Relaxed structures from a DFT study of a Ga vacancy near the interface of pseudomorphic Al0.5Ga0.5N on GaN(0001)

They can include metastable forms and reference structures, such as a clean host or a free molecule. Learned potentials proposed many of the starting structures, and made any amorphous part.

A periodic cell (Al80Ga239N320, charge -3), relaxed in HSE06:
639
Lattice="12.7344 11.0283 0 -12.7344 11.0283 0 0 0 25.6158" pbc="T T T"
N 0.001 1.836 0.73
N -4.778 4.596 0.686
N -1.591 4.596 0.727
N 1.588 4.584 0.682
N 4.779 4.587 0.73
N -6.372 7.351 0.687
N -3.186 7.354 0.73
N -0.012 7.356 0.682
N 3.186 7.355 0.666
N 6.376 7.356 0.688
N -11.14 10.108 0.731
N -7.962 10.106 0.686
N -4.776 10.11 0.731
N -1.599 10.112 0.683
N 1.586 10.118 0.73
N 4.782 10.117 0.688
N 7.966 10.114 0.73
N 11.143 10.107 0.687
N -9.553 12.859 0.684
N -6.365 12.864 0.729
N -3.187 12.866 0.685
N 0 12.872 0.729
N 3.181 12.869 0.683
N 6.372 12.872 0.73
N 9.55 12.867 0.685
N -4.776 15.621 0.684
N -1.59 15.626 0.73
N 1.589 15.624 0.686
N 4.777 15.626 0.73
N -3.177 18.383 0.731
N 0 18.379 0.687
N 3.185 18.382 0.731
Ga -3.187 3.675 1.33
Ga 0.007 3.681 1.34
Ga 3.178 3.674 1.323
Ga -4.78 6.432 1.332
Ga -1.584 6.438 1.34
Ga 1.601 6.439 1.285
Ga 4.766 6.445 1.303
Ga -9.546 9.193 1.348
Ga -6.373 9.188 1.333
Ga -3.178 9.194 1.343
Ga -0.005 9.188 1.322
Ga 3.188 9.178 1.303
Ga 6.364 9.189 1.326
Ga 9.555 9.194 1.345
Ga -7.964 11.945 1.33
Ga -1.597 11.945 1.329
Ga 1.596 11.949 1.341
Ga 4.771 11.945 1.328
Ga 11.138 11.945 1.331
Ga -11.138 11.951 1.344
Ga -4.771 11.95 1.344
Ga 7.964 11.951 1.343
Ga -6.364 14.708 1.341
Ga -3.19 14.702 1.33
Ga 0.004 14.707 1.345
Ga 3.178 14.701 1.331
Ga 6.373 14.708 1.345
Ga -4.781 17.459 1.329
Ga -1.587 17.465 1.346
Ga 1.587 17.458 1.334
Ga 4.78 17.464 1.348
Ga -0.005 20.216 1.334
N -3.187 3.675 3.296
N -0.001 3.676 3.302
N 3.181 3.672 3.292
N -4.779 6.433 3.298
N -1.593 6.434 3.302
N 1.59 6.433 3.273
N 4.776 6.435 3.283
N -9.549 9.191 3.307
N -6.37 9.189 3.298
N -3.183 9.192 3.304
N -0.005 9.191 3.292
N 3.185 9.191 3.283
N 6.367 9.191 3.294
N 9.553 9.192 3.305
N -11.141 11.947 3.304
N -7.961 11.945 3.296
N -4.774 11.948 3.305
N -1.595 11.947 3.295
N 7.961 11.95 3.304
N 11.14 11.946 3.297
N 1.593 11.952 3.303
N 4.773 11.95 3.295
N -6.364 14.704 3.303
N -3.185 14.703 3.296
N 0.002 14.707 3.305
N 3.181 14.706 3.297
N 6.368 14.708 3.306
N -4.775 17.459 3.296
N -1.589 17.463 3.306
N 1.59 17.461 3.299
N 4.776 17.463 3.307
N -0.002 20.217 3.299
Ga -0.001 1.839 3.927
Ga -4.775 4.596 3.933
Ga -1.593 4.595 3.925
Ga 1.593 4.602 3.917
Ga 4.773 4.6 3.913
Ga -6.366 7.353 3.934
Ga -3.184 7.352 3.927
Ga 0.006 7.351 3.917
Ga 3.182 7.352 3.906
Ga 6.363 7.351 3.918
Ga -11.144 10.11 3.93
Ga -7.959 10.111 3.934
Ga -4.776 10.109 3.929
Ga -1.59 10.11 3.929
Ga 1.594 10.106 3.913
Ga 4.772 10.108 3.918
Ga 7.956 10.109 3.926
Ga 11.143 10.11 3.933
Ga -9.55 12.869 3.929
Ga -6.369 12.867 3.927
Ga -3.183 12.867 3.931
Ga -0.001 12.865 3.927
Ga 3.184 12.867 3.93
Ga 6.365 12.866 3.927
Ga 9.551 12.868 3.931
Ga -4.775 15.624 3.929
Ga -1.593 15.623 3.929
Ga 1.592 15.624 3.934
Ga 4.774 15.623 3.93
Ga -3.186 18.38 3.928
Ga 0 18.381 3.935
Ga 3.182 18.38 3.932
N -0.001 1.837 5.888
N -4.776 4.596 5.892
N -1.594 4.595 5.887
N 1.591 4.596 5.881
N 4.774 4.595 5.879
N -6.368 7.352 5.894
N -3.186 7.352 5.889
N -0.001 7.352 5.881
N 3.182 7.352 5.874
N 6.367 7.352 5.882
N -11.144 10.108 5.892
N -7.96 10.109 5.893
N -4.777 10.109 5.89
N -1.593 10.11 5.889
N 1.591 10.11 5.879
N 4.774 10.11 5.882
N 7.959 10.11 5.888
N 11.143 10.11 5.893
N -9.551 12.865 5.89
N -6.369 12.865 5.889
N -3.185 12.867 5.891
N -0.002 12.867 5.889
N 3.183 12.868 5.89
N 6.366 12.867 5.889
N 9.551 12.867 5.891
N -4.775 15.623 5.89
N -1.593 15.623 5.891
N 1.591 15.624 5.893
N 4.774 15.624 5.892
N -3.184 18.381 5.889
N 0 18.381 5.894
N 3.182 18.38 5.893
Ga -3.183 3.677 6.524
Ga 0 3.678 6.518
Ga 3.183 3.679 6.515
Ga -4.775 6.433 6.525
Ga -1.591 6.434 6.518
Ga 1.593 6.435 6.512
Ga 4.772 6.434 6.512
Ga -9.552 9.19 6.527
Ga -6.368 9.191 6.526
Ga -3.184 9.19 6.523
Ga 0.001 9.19 6.515
Ga 3.182 9.189 6.512
Ga 6.365 9.19 6.516
Ga 9.549 9.19 6.523
Ga -11.144 11.948 6.523
Ga -7.96 11.948 6.523
Ga -4.777 11.948 6.524
Ga -1.592 11.947 6.523
Ga 1.59 11.945 6.519
Ga 4.775 11.946 6.519
Ga 7.958 11.947 6.523
Ga 11.142 11.948 6.524
Ga -6.37 14.706 6.519
Ga -3.185 14.705 6.524
Ga -0.002 14.704 6.525
Ga 3.183 14.704 6.525
Ga 6.366 14.704 6.525
Ga -4.778 17.462 6.519
Ga -1.594 17.461 6.525
Ga 1.591 17.461 6.527
Ga 4.774 17.461 6.527
Ga -0.001 20.219 6.526
N -3.185 3.676 8.48
N -0.002 3.676 8.477
N 3.182 3.676 8.472
N -4.777 6.433 8.482
N -1.594 6.433 8.477
N 1.59 6.433 8.469
N 4.773 6.433 8.471
N -9.553 9.19 8.486
N -6.369 9.19 8.483
N -3.186 9.19 8.482
N -0.002 9.191 8.472
N 3.182 9.19 8.471
N 6.366 9.191 8.473
N 9.55 9.19 8.482
N -11.145 11.946 8.482
N -7.96 11.947 8.48
N -4.777 11.947 8.483
N -1.593 11.948 8.479
N 1.59 11.947 8.478
N 4.774 11.948 8.476
N 7.958 11.948 8.481
N 11.141 11.947 8.481
N -6.369 14.704 8.477
N -3.184 14.704 8.48
N -0.002 14.704 8.484
N 3.182 14.705 8.482
N 6.365 14.705 8.484
N -4.776 17.462 8.476
N -1.593 17.461 8.484
N 1.591 17.461 8.484
N 4.774 17.461 8.486
N -0.001 20.218 8.483
Ga -0.002 1.839 9.119
Ga -4.775 4.595 9.119
Ga -1.593 4.595 9.117
Ga 1.592 4.598 9.111
Ga 4.772 4.596 9.114
Ga -6.367 7.353 9.12
Ga -3.184 7.351 9.119
Ga 0.001 7.353 9.111
Ga 3.181 7.351 9.111
Ga 6.365 7.352 9.111
Ga -11.146 10.11 9.122
Ga -7.959 10.111 9.119
Ga -4.777 10.109 9.121
Ga -1.591 10.109 9.114
Ga 1.59 10.107 9.114
Ga 4.773 10.108 9.111
Ga 7.955 10.108 9.117
Ga 11.141 10.11 9.119
Ga -9.551 12.869 9.114
Ga -6.37 12.867 9.119
Ga -3.184 12.867 9.118
Ga -0.002 12.864 9.12
Ga 3.183 12.865 9.115
Ga 6.364 12.864 9.119
Ga 9.55 12.867 9.118
Ga -4.777 15.624 9.114
Ga -1.595 15.622 9.122
Ga 1.591 15.622 9.12
Ga 4.773 15.621 9.123
Ga -3.188 18.38 9.119
Ga -0.001 18.381 9.12
Ga 3.181 18.379 9.123
N -0.004 1.836 11.075
N -4.775 4.596 11.073
N -1.596 4.593 11.072
N 1.591 4.597 11.061
N 4.771 4.594 11.067
N -6.367 7.353 11.074
N -3.188 7.351 11.075
N 0 7.353 11.061
N 3.179 7.35 11.062
N 6.367 7.353 11.061
N -11.147 10.107 11.079
N -7.959 10.11 11.073
N -4.78 10.108 11.078
N -1.593 10.111 11.066
N 1.587 10.108 11.067
N 4.775 10.111 11.061
N 7.956 10.109 11.071
N 11.143 10.11 11.072
N -9.551 12.866 11.066
N -6.372 12.865 11.075
N -3.184 12.868 11.072
N -0.005 12.864 11.075
N 3.184 12.867 11.067
N 6.363 12.865 11.075
N 9.551 12.868 11.072
N -4.775 15.624 11.066
N -1.597 15.621 11.079
N 1.592 15.623 11.074
N 4.771 15.62 11.08
N -3.188 18.379 11.075
N 0 18.381 11.074
N 3.179 18.378 11.081
Ga -3.185 3.675 11.723
Ga 0.002 3.68 11.708
Ga 3.179 3.677 11.716
Ga -4.777 6.431 11.723
Ga -1.588 6.435 11.708
Ga 1.59 6.433 11.72
Ga 4.772 6.436 11.707
Ga -9.551 9.192 11.711
Ga -6.371 9.189 11.722
Ga -3.182 9.191 11.71
Ga -0.003 9.187 11.717
Ga 3.183 9.187 11.708
Ga 6.362 9.188 11.714
Ga 9.548 9.191 11.711
Ga -7.964 11.949 11.721
Ga -4.776 11.95 11.711
Ga -1.596 11.945 11.722
Ga 1.592 11.945 11.709
Ga 4.77 11.943 11.719
Ga 7.959 11.947 11.711
Ga 11.139 11.947 11.722
Ga -11.142 11.951 11.71
Ga -6.369 14.708 11.708
Ga -3.191 14.704 11.723
Ga -0.001 14.703 11.713
Ga 3.179 14.698 11.724
Ga 6.368 14.703 11.713
Ga -4.783 17.46 11.719
Ga -1.595 17.462 11.712
Ga 1.587 17.458 11.723
Ga 4.776 17.46 11.712
Ga -0.005 20.217 11.722
N 4.803 6.452 13.645
N 3.212 9.207 13.646
N -3.213 3.659 13.684
N 0.028 3.694 13.653
N 3.15 3.656 13.668
N -4.807 6.415 13.684
N -1.563 6.45 13.653
N 1.56 6.416 13.669
N -9.522 9.207 13.662
N -6.4 9.172 13.685
N -3.155 9.208 13.658
N -0.036 9.173 13.668
N 6.338 9.175 13.665
N 9.58 9.207 13.659
N -7.991 11.93 13.682
N -1.625 11.93 13.682
N 4.744 11.931 13.676
N 11.111 11.929 13.683
N -11.114 11.964 13.658
N -4.748 11.965 13.66
N 1.621 11.966 13.653
N 7.989 11.965 13.659
N -6.337 14.722 13.652
N -3.218 14.688 13.685
N 0.028 14.721 13.662
N 3.152 14.684 13.687
N 6.397 14.721 13.662
N -4.807 17.443 13.675
N 1.56 17.442 13.686
N -1.564 17.479 13.661
N 4.804 17.477 13.663
N -0.032 20.2 13.685
Ga 0.003 1.845 14.289
Al -4.776 4.593 14.274
Ga -1.584 4.6 14.292
Al 1.592 4.6 14.276
Ga 4.771 4.602 14.288
Al -6.368 7.35 14.273
Ga -3.176 7.353 14.289
Al 0.003 7.352 14.277
Ga 3.183 7.353 14.313
Al 6.358 7.353 14.269
Ga -11.142 10.114 14.287
Al -7.962 10.111 14.273
Ga -4.772 10.112 14.287
Al -1.591 10.106 14.274
Ga 1.594 10.104 14.288
Al 4.771 10.103 14.269
Ga 7.954 10.108 14.29
Al 11.137 10.108 14.273
Al -9.554 12.872 14.274
Ga -6.368 12.875 14.29
Al -3.187 12.866 14.275
Ga 0.005 12.862 14.291
Al 3.181 12.856 14.278
Ga 6.365 12.862 14.293
Al 9.548 12.866 14.274
Al -4.786 15.626 14.278
Ga -1.594 15.624 14.289
Al 1.588 15.618 14.275
Ga 4.777 15.62 14.289
Ga -3.19 18.381 14.292
Al -0.005 18.378 14.273
Ga 3.185 18.381 14.287
N 1.562 4.565 16.146
N -0.042 7.343 16.146
N 6.341 7.347 16.14
N 4.757 10.092 16.14
N 0.028 1.851 16.238
N -4.807 4.577 16.165
N -1.56 4.614 16.242
N 4.795 4.599 16.215
N -6.403 7.332 16.165
N -3.159 7.37 16.237
N 3.212 7.37 16.237
N -11.115 10.122 16.24
N -7.994 10.088 16.165
N -4.751 10.126 16.239
N -1.633 10.095 16.162
N 1.604 10.127 16.216
N 7.993 10.13 16.238
N 11.111 10.089 16.164
N -9.585 12.84 16.162
N 3.151 12.841 16.168
N 9.52 12.85 16.165
N -6.341 12.883 16.239
N -3.221 12.851 16.166
N 0.026 12.884 16.24
N 6.397 12.884 16.241
N -4.816 15.609 16.168
N -1.567 15.64 16.241
N 1.558 15.602 16.167
N 4.803 15.638 16.242
N -3.156 18.397 16.24
N -0.032 18.36 16.165
N 3.211 18.395 16.241
Ga -3.185 3.675 16.819
Al 0.021 3.69 16.822
Ga 3.17 3.685 16.819
Ga -4.781 6.429 16.815
Al -1.57 6.445 16.822
Al -9.546 9.193 16.808
Ga -6.378 9.185 16.813
Al -3.176 9.194 16.81
Ga -0.002 9.177 16.819
Ga 6.345 9.179 16.821
Al 9.551 9.192 16.811
Ga -7.972 11.948 16.815
Ga -1.603 11.94 16.816
Al 1.598 11.93 16.828
Ga 4.763 11.915 16.835
Al 7.964 11.95 16.811
Ga 11.135 11.943 16.815
Al -11.137 11.953 16.81
Al -4.775 11.954 16.811
Al -6.38 14.721 16.828
Ga -3.207 14.704 16.818
Al 0.001 14.703 16.812
Ga 3.173 14.684 16.818
Al 6.375 14.703 16.811
Ga -4.812 17.467 16.835
Al -1.593 17.466 16.81
Ga 1.58 17.451 16.813
Al 4.78 17.461 16.809
Ga -0.012 20.212 16.814
Ga 1.599 6.439 16.899
Al 4.776 6.442 16.866
Al 3.19 9.189 16.866
N 5.01 6.346 18.64
N 3.224 9.441 18.64
N 0.011 3.64 18.707
N 1.347 6.293 18.726
N -1.618 6.46 18.707
N -9.517 9.204 18.701
N -3.16 9.214 18.703
N 9.591 9.212 18.702
N -11.108 11.953 18.703
N -4.741 11.956 18.702
N 1.596 12.004 18.71
N 8.002 11.972 18.703
N -6.32 14.682 18.71
N 0.025 14.738 18.703
N 6.408 14.74 18.702
N -1.543 17.485 18.701
N 4.804 17.481 18.701
N 3.146 3.642 18.768
N -3.217 3.658 18.773
N -4.825 6.419 18.771
N -6.404 9.169 18.771
N -0.049 9.177 18.768
N 6.349 9.181 18.771
N -7.994 11.918 18.771
N -1.634 11.934 18.772
N 11.105 11.914 18.771
N 4.778 11.972 18.783
N -3.216 14.687 18.774
N 3.151 14.69 18.774
N 1.563 17.442 18.771
N -4.756 17.452 18.783
N -0.029 20.197 18.772
Ga 0.003 1.828 19.343
Al -4.776 4.598 19.338
Ga -1.565 4.61 19.33
Al 1.573 4.612 19.326
Ga 4.767 4.653 19.331
Al -6.38 7.348 19.339
Al 0.004 7.329 19.326
Al 6.336 7.332 19.334
Ga -3.19 7.36 19.343
Ga -11.133 10.113 19.34
Al -7.967 10.106 19.339
Ga -4.767 10.113 19.34
Al -1.591 10.103 19.338
Ga 1.636 10.076 19.331
Al 4.742 10.095 19.334
Ga 7.958 10.11 19.338
Al 11.133 10.101 19.34
Al 3.176 12.845 19.334
Al -9.558 12.872 19.338
Ga -6.36 12.869 19.341
Al -3.195 12.864 19.338
Ga 0.003 12.875 19.34
Ga 6.385 12.881 19.342
Al 9.548 12.864 19.338
Al -4.8 15.628 19.334
Ga -1.591 15.633 19.338
Al 1.583 15.615 19.338
Ga 4.784 15.623 19.338
Ga -3.166 18.387 19.343
Al -0.002 18.375 19.34
Ga 3.191 18.382 19.34
N -4.81 4.58 21.234
N 1.549 4.553 21.233
N -6.408 7.332 21.234
N -0.058 7.338 21.233
N 6.348 7.337 21.242
N -7.996 10.084 21.234
N -1.635 10.094 21.235
N 4.752 10.103 21.242
N 11.11 10.086 21.235
N -9.587 12.837 21.235
N -3.223 12.847 21.235
N 3.148 12.849 21.235
N 9.519 12.847 21.235
N -4.811 15.603 21.235
N 1.556 15.605 21.234
N -0.031 18.36 21.235
N 0.027 1.842 21.309
N -1.564 4.612 21.302
N 4.807 4.598 21.309
N -3.167 7.373 21.309
N -11.112 10.121 21.305
N -4.75 10.125 21.305
N 1.61 10.137 21.309
N 7.996 10.131 21.306
N -6.337 12.873 21.308
N 0.021 12.893 21.307
N 6.407 12.894 21.309
N -1.564 15.645 21.304
N 4.806 15.643 21.303
N -3.142 18.402 21.31
N 3.213 18.396 21.304
N 3.213 7.371 21.618
Ga 1.61 6.445 21.797
Al 4.756 6.448 21.846
Al 3.186 9.168 21.846
Ga -3.188 3.674 21.861
Al 0.01 3.681 21.862
Ga 3.172 3.685 21.854
Ga -4.786 6.43 21.868
Al -1.583 6.44 21.862
Al -9.546 9.192 21.869
Ga -6.378 9.185 21.866
Al -3.177 9.194 21.868
Ga 0.001 9.178 21.854
Ga 6.346 9.179 21.859
Al 9.553 9.194 21.868
Ga -7.972 11.945 21.864
Al -4.773 11.95 21.869
Ga -1.603 11.94 21.863
Al 1.593 11.943 21.86
Ga 4.768 11.935 21.86
Al 7.965 11.95 21.867
Ga 11.133 11.94 21.867
Al -11.136 11.951 21.868
Al -6.372 14.71 21.86
Ga -3.201 14.702 21.862
Al 0.001 14.708 21.868
Ga 3.173 14.692 21.862
Al 6.376 14.709 21.869
Ga -4.792 17.462 21.86
Al -1.587 17.466 21.87
Ga 1.582 17.453 21.867
Al 4.779 17.463 21.869
Ga -0.01 20.212 21.867
N -3.221 3.657 23.828
N 0.026 3.684 23.766
N 3.149 3.651 23.829
N -4.815 6.415 23.832
N 1.515 6.389 23.836
N 4.864 6.424 23.787
N -1.572 6.452 23.766
N -9.516 9.209 23.768
N -6.403 9.17 23.83
N -3.152 9.212 23.768
N -0.039 9.174 23.829
N 6.338 9.174 23.834
N 9.589 9.212 23.769
N 3.22 9.273 23.787
N -7.993 11.923 23.83
N -1.628 11.93 23.829
N 4.749 11.946 23.831
N 11.106 11.924 23.832
N -11.108 11.963 23.768
N -4.738 11.963 23.768
N 1.621 11.985 23.765
N 7.997 11.971 23.768
N -6.322 14.712 23.765
N -3.214 14.684 23.829
N 0.034 14.732 23.767
N 3.15 14.691 23.828
N 6.403 14.733 23.768
N -4.791 17.44 23.831
N 1.56 17.444 23.83
N -1.55 17.483 23.769
N 4.809 17.484 23.767
N -0.033 20.198 23.831
Ga 3.188 7.356 24.215
Ga 0.004 1.841 24.386
Al -4.777 4.596 24.397
Ga -1.584 4.6 24.381
Al 1.583 4.598 24.384
Ga 4.785 4.597 24.38
Al -0.002 7.345 24.384
Al 6.372 7.347 24.395
Al -6.372 7.351 24.399
Ga -3.179 7.355 24.386
Ga -11.137 10.113 24.389
Al -7.963 10.108 24.398
Ga -4.769 10.111 24.389
Al -1.591 10.106 24.393
Ga 1.598 10.119 24.38
Al 4.772 10.118 24.395
Ga 7.96 10.111 24.384
Al 11.138 10.107 24.399
Al -9.554 12.869 24.393
Ga -6.361 12.869 24.385
Al -3.186 12.864 24.396
Ga 0.005 12.872 24.384
Al 3.18 12.865 24.392
Ga 6.374 12.874 24.385
Al 9.547 12.866 24.396
Al -4.78 15.622 24.392
Ga -1.588 15.628 24.387
Al 1.588 15.622 24.398
Ga 4.78 15.626 24.388
Ga -3.176 18.383 24.386
Al -0.002 18.379 24.4
Ga 3.189 18.384 24.39
